Relaxed surfaces of Ta2CN (P4/mmm)

Miller indices refer to the conventional cell with roughly a = 3.1 Å, c = 4.4 Å. A slab's termination, or an adsorbate's site, needn't be the most stable one. Unless it was free, the lattice is the bulk crystal's, which may come from another functional.

A (001) slab with NTa beyond the crystal's formula (C3N4Ta7), relaxed in r2SCAN:
14
Lattice="3.1292 0 0 0 3.1292 0 0 0 28.2021" pbc="T T F"
N 1.565 1.565 7.336
Ta 0 0 7.613
C 0 0 9.691
Ta 1.565 1.565 9.655
Ta 0 0 11.911
N 1.565 1.565 11.874
C 0 0 14.101
Ta 1.565 1.565 14.101
Ta 0 0 16.291
N 1.565 1.565 16.328
C 0 0 18.511
Ta 1.565 1.565 18.547
Ta 0 0 20.589
N 1.565 1.565 20.866

A (001) slab with CTa beyond the crystal's formula (C4N3Ta7), relaxed in r2SCAN:
14
Lattice="3.1292 0 0 0 3.1292 0 0 0 28.2021" pbc="T T F"
C 0 0 7.328
Ta 1.565 1.565 7.608
Ta 0 0 9.662
N 1.565 1.565 9.704
C 0 0 11.884
Ta 1.565 1.565 11.912
Ta 0 0 14.101
N 1.565 1.565 14.101
C 0 0 16.318
Ta 1.565 1.565 16.29
Ta 0 0 18.54
N 1.565 1.565 18.498
Ta 1.565 1.565 20.594
C 0 0 20.875
